Relaxed surfaces of CsBi4Ta26Na (P4mm)

Miller indices refer to the conventional cell with roughly a = 4.8 Å, c = 29.9 Å. A slab's termination, or an adsorbate's site, needn't be the most stable one. Unless it was free, the lattice is the bulk crystal's, which may come from another functional.

A (001) slab (4 Bi, 1 Cs, 1 Na and 26 Ta atoms), relaxed in r2SCAN+rVV10 with the first 24 atoms held:
32
Lattice="4.7826 0 0 0 4.7826 0 0 0 43.8826" pbc="T T F"
Ta 0 0 12.88
Ta 2.391 2.391 12.893
Ta 2.391 0 14.343
Ta 0 2.391 14.343
Ta 0 0 15.934
Ta 2.391 2.391 15.93
Ta 2.391 0 17.555
Ta 0 2.391 17.555
Ta 0 0 19.139
Ta 2.391 2.391 19.141
Ta 2.391 0 20.744
Ta 0 2.391 20.744
Ta 0 0 22.341
Ta 2.391 2.391 22.342
Ta 2.391 0 23.938
Ta 0 2.391 23.938
Ta 0 0 25.543
Ta 2.391 2.391 25.542
Ta 2.391 0 27.128
Ta 0 2.391 27.128
Ta 0 0 28.746
Ta 2.391 2.391 28.747
Ta 2.391 0 30.335
Ta 0 2.391 30.335
Cs 0 0 8.135
Bi 2.391 0 11.066
Bi 0 2.391 11.066
Ta 0 0 31.796
Ta 2.391 2.391 31.805
Bi 2.391 0 33.625
Bi 0 2.391 33.625
Na 2.391 2.391 35.775

A (001) slab (8 Bi, 2 Cs, 2 Na and 52 Ta atoms), relaxed in r2SCAN+rVV10 with the first 52 atoms held:
64
Lattice="0 4.7826 0 -9.5652 0 0 0 0 45.0393" pbc="T T F"
Ta -4.783 0 12.88
Ta 0 0 12.88
Ta -7.174 2.391 12.893
Ta -2.391 2.391 12.893
Ta -7.174 0 14.343
Ta -2.391 0 14.343
Ta -4.783 2.391 14.343
Ta 0 2.391 14.343
Ta -4.783 0 15.934
Ta 0 0 15.934
Ta -7.174 2.391 15.93
Ta -2.391 2.391 15.93
Ta -7.174 0 17.555
Ta -2.391 0 17.555
Ta -4.783 2.391 17.555
Ta 0 2.391 17.555
Ta -4.783 0 19.139
Ta 0 0 19.139
Ta -7.174 2.391 19.141
Ta -2.391 2.391 19.141
Ta -7.174 0 20.744
Ta -2.391 0 20.744
Ta -4.783 2.391 20.744
Ta 0 2.391 20.744
Ta -4.783 0 22.341
Ta 0 0 22.341
Ta -7.174 2.391 22.342
Ta -2.391 2.391 22.342
Ta -7.174 0 23.938
Ta -2.391 0 23.938
Ta -4.783 2.391 23.938
Ta 0 2.391 23.938
Ta -4.783 0 25.543
Ta 0 0 25.543
Ta -7.174 2.391 25.542
Ta -2.391 2.391 25.542
Ta -7.174 0 27.128
Ta -2.391 0 27.128
Ta -4.783 2.391 27.128
Ta 0 2.391 27.128
Ta -4.783 0 28.746
Ta 0 0 28.746
Ta -7.174 2.391 28.747
Ta -2.391 2.391 28.747
Ta -7.174 0 30.335
Ta -2.391 0 30.335
Ta -4.783 2.391 30.335
Ta 0 2.391 30.335
Ta -4.783 0 31.8
Ta 0 0 31.8
Ta -7.174 2.391 31.794
Ta -2.391 2.391 31.794
Cs -4.783 0 8.167
Bi -7.22 0 11.015
Bi -2.345 0 11.015
Bi 0 2.391 10.968
Bi -4.783 2.391 11.055
Bi -4.783 2.391 33.513
Bi -7.168 0 33.616
Bi -2.397 0 33.616
Bi 0 2.391 33.634
Na -6.562 2.391 35.931
Na -3.003 2.391 35.931
Cs 0 0 36.705
